Relaxed structures: AlAs0.8125P0.1875/GaP on GaP(110)

Each layer is strained to the substrate's lattice, and an alloy is one quasirandom cell.

Bulk AlAs0.8125P0.1875, strained in its (110) plane (AlAs0.8125P0.1875), relaxed in r2SCAN+rVV10:
{"group": "Pmm2", "cell": {"a": 7.686, "b": 8.147, "c": 10.87}, "sites": [["Al", "2e", 0.2447, 0, 0.5005], ["Al", "2e", 0.2501, 0, 0.0038], ["Al", "2f", 0.2492, 0.5, 0.9967], ["Al", "2f", 0.2495, 0.5, 0.4954], ["Al", "2g", 0, 0.244, 0.7454], ["Al", "2g", 0, 0.2443, 0.2443], ["Al", "2h", 0.5, 0.2436, 0.2452], ["Al", "2h", 0.5, 0.2492, 0.7486], ["As", "1b", 0, 0.5, 0.1283], ["As", "1b", 0, 0.5, 0.628], ["As", "1c", 0.5, 0, 0.6274], ["As", "1d", 0.5, 0.5, 0.128], ["As", "1d", 0.5, 0.5, 0.6273], ["As", "4i", 0.2487, 0.2473, 0.8787], ["As", "4i", 0.2492, 0.2474, 0.3764], ["P", "1a", 0, 0, 0.1268], ["P", "1a", 0, 0, 0.6273], ["P", "1c", 0.5, 0, 0.127]]}

A superlattice of the two layers (32 Al, 26 As, 32 Ga and 38 P atoms), relaxed in r2SCAN:
128
Lattice="7.6863 0 0 0 10.87 0 0 0 31.6668" pbc="T T T"
Al 3.846 0.061 0.998
Al 7.683 0.061 0.998
As 1.922 4.065 1.031
Al 3.845 5.502 1.008
Al 7.684 5.502 1.008
As 1.922 9.497 1.049
As 5.765 9.496 1.033
As 5.765 4.061 1.051
As 3.854 1.325 3.075
As 7.675 1.325 3.075
Al 1.922 2.741 3.071
Al 5.765 2.779 3.126
As 3.85 6.79 3.076
As 7.679 6.79 3.076
Al 1.922 8.218 3.128
Al 5.765 8.232 3.116
As 1.922 4.061 5.099
P 5.765 4.064 5.107
Al 3.884 5.441 5.094
Al 7.646 5.441 5.094
P 1.922 9.502 5.108
P 5.765 9.504 5.105
Al 0.001 10.84 5.096
Al 3.842 10.84 5.096
As 3.853 1.33 7.11
As 7.677 1.33 7.11
Al 1.922 2.744 7.129
Al 5.765 2.778 7.09
As 3.849 6.789 7.11
As 7.68 6.789 7.11
Al 1.922 8.215 7.088
Al 5.765 8.225 7.09
Al 3.85 0.046 9.168
Al 7.68 0.046 9.168
As 1.922 4.063 9.172
As 5.765 4.055 9.172
Al 3.848 5.495 9.168
Al 7.682 5.495 9.168
As 1.922 9.49 9.173
As 5.765 9.486 9.173
As 3.853 1.331 11.225
As 7.677 1.331 11.225
Al 1.922 2.745 11.216
As 3.849 6.79 11.224
As 7.68 6.79 11.224
Al 5.765 2.779 11.256
Al 1.922 8.216 11.258
Al 5.765 8.226 11.256
P 5.765 4.062 13.243
Al 3.884 5.444 13.24
Al 7.646 5.444 13.24
P 1.922 9.501 13.242
P 5.765 9.502 13.246
Al 0.001 10.843 13.239
Al 3.842 10.843 13.239
As 1.922 4.06 13.251
Al 5.765 2.788 15.238
Al 1.922 8.226 15.236
Al 5.765 8.24 15.249
As 3.852 1.33 15.256
As 7.677 1.33 15.256
Al 1.922 2.751 15.292
As 3.85 6.793 15.256
As 7.68 6.793 15.256
P 1.922 4.068 17.244
P 5.765 4.066 17.223
P 1.922 9.5 17.226
P 5.765 9.5 17.241
Ga 3.845 5.417 17.266
Ga 7.685 5.417 17.266
Ga 3.846 10.846 17.276
Ga 7.683 10.846 17.276
P 0.001 1.351 19.176
P 3.843 1.351 19.176
Ga 1.922 2.706 19.166
Ga 5.765 2.705 19.153
P 0.001 6.782 19.174
P 3.842 6.782 19.174
Ga 1.922 8.138 19.152
Ga 5.765 8.133 19.159
P 1.922 4.063 21.09
P 5.765 4.062 21.081
Ga 0 5.422 21.094
Ga 3.843 5.422 21.094
P 1.922 9.497 21.08
P 5.765 9.497 21.083
Ga 0 10.857 21.093
Ga 3.844 10.857 21.093
P 0 1.345 23.016
P 3.843 1.345 23.016
Ga 1.922 2.705 23.013
Ga 5.765 2.706 23.009
P 0 6.781 23.016
P 3.843 6.781 23.016
Ga 1.922 8.141 23.009
Ga 5.765 8.141 23.01
P 1.922 4.064 24.935
P 5.765 4.063 24.935
Ga 0 5.424 24.939
Ga 3.843 5.424 24.939
P 1.922 9.498 24.935
P 5.765 9.498 24.935
Ga 0 10.858 24.939
Ga 3.843 10.858 24.939
P 0 1.345 26.863
P 3.843 1.345 26.863
Ga 1.922 2.704 26.857
Ga 5.765 2.705 26.86
P 0 6.781 26.864
P 3.843 6.781 26.864
Ga 1.922 8.141 26.861
Ga 5.765 8.141 26.859
P 1.922 4.067 28.774
P 5.765 4.067 28.782
Ga 0 5.42 28.786
Ga 3.843 5.42 28.786
P 1.922 9.501 28.784
P 5.765 9.501 28.781
Ga 0 10.855 28.787
Ga 3.843 10.855 28.787
P 0.001 1.354 30.703
P 3.842 1.354 30.703
Ga 1.922 2.702 30.682
Ga 5.765 2.699 30.694
P 0.001 6.784 30.705
P 3.842 6.784 30.705
Ga 1.922 8.132 30.695
Ga 5.765 8.128 30.687
